Relaxed surfaces of ZrNF (R-3m)

Miller indices refer to the conventional cell with roughly a = 3.5 Å, c = 21.6 Å. A slab's termination, or an adsorbate's site, needn't be the most stable one. Unless it was free, the lattice is the bulk crystal's, which may come from another functional.

A (0001) slab (4 F, 4 N and 4 Zr atoms), relaxed in r2SCAN:
12
Lattice="3.5549 0 0 -1.7774 3.0786 0 0 0 27.5274" pbc="T T F"
F 0 0 7.51
Zr 0 2.052 8.744
N 1.777 1.026 9.209
N 0 2.052 10.889
Zr 1.777 1.026 11.355
F 0 0 12.592
F 0 2.052 14.936
Zr 1.777 1.026 16.173
N 0 0 16.638
N 1.777 1.026 18.318
Zr 0 0 18.783
F 0 2.052 20.018
